Relaxed crystal structures

LuIrGe2 (Cmcm), relaxed in r2SCAN:
{"group": "Cmcm", "cell": {"a": 4.026, "b": 17.129, "c": 4.356}, "sites": [["Lu", "4c", 0, 0.1069, 0.25], ["Ir", "4c", 0, 0.3263, 0.25], ["Ge", "4c", 0, 0.535, 0.75], ["Ge", "4c", 0, 0.7439, 0.25]]}

ThOsGe2 (Cmcm), relaxed in r2SCAN:
{"group": "Cmcm", "cell": {"a": 4.249, "b": 17.308, "c": 4.412}, "sites": [["Th", "4c", 0, 0.1113, 0.25], ["Os", "4c", 0, 0.3246, 0.25], ["Ge", "4c", 0, 0.463, 0.25], ["Ge", "4c", 0, 0.7485, 0.25]]}

ZrGe (Cmcm), relaxed in r2SCAN:
{"group": "Cmcm", "cell": {"a": 3.864, "b": 21.14, "c": 3.888}, "sites": [["Zr", "4c", 0, 0.064, 0.25], ["Zr", "4c", 0, 0.3162, 0.25], ["Ge", "4c", 0, 0.452, 0.25], ["Ge", "4c", 0, 0.1893, 0.25]]}

HfGe (Cmcm), relaxed in r2SCAN:
{"group": "Cmcm", "cell": {"a": 3.817, "b": 20.858, "c": 3.844}, "sites": [["Hf", "4c", 0, 0.0639, 0.25], ["Hf", "4c", 0, 0.3165, 0.25], ["Ge", "4c", 0, 0.4508, 0.25], ["Ge", "4c", 0, 0.1893, 0.25]]}

ZrNbGe2 (Cmcm), relaxed in r2SCAN:
{"group": "Cmcm", "cell": {"a": 3.738, "b": 20.479, "c": 3.901}, "sites": [["Nb", "4c", 0, 0.0589, 0.25], ["Zr", "4c", 0, 0.3172, 0.25], ["Ge", "4c", 0, 0.4548, 0.25], ["Ge", "4c", 0, 0.1851, 0.25]]}

ZrTiGe2 (Cmcm), relaxed in r2SCAN:
{"group": "Cmcm", "cell": {"a": 3.804, "b": 20.412, "c": 3.785}, "sites": [["Ti", "4c", 0, 0.0584, 0.25], ["Zr", "4c", 0, 0.316, 0.25], ["Ge", "4c", 0, 0.4532, 0.25], ["Ge", "4c", 0, 0.1826, 0.25]]}
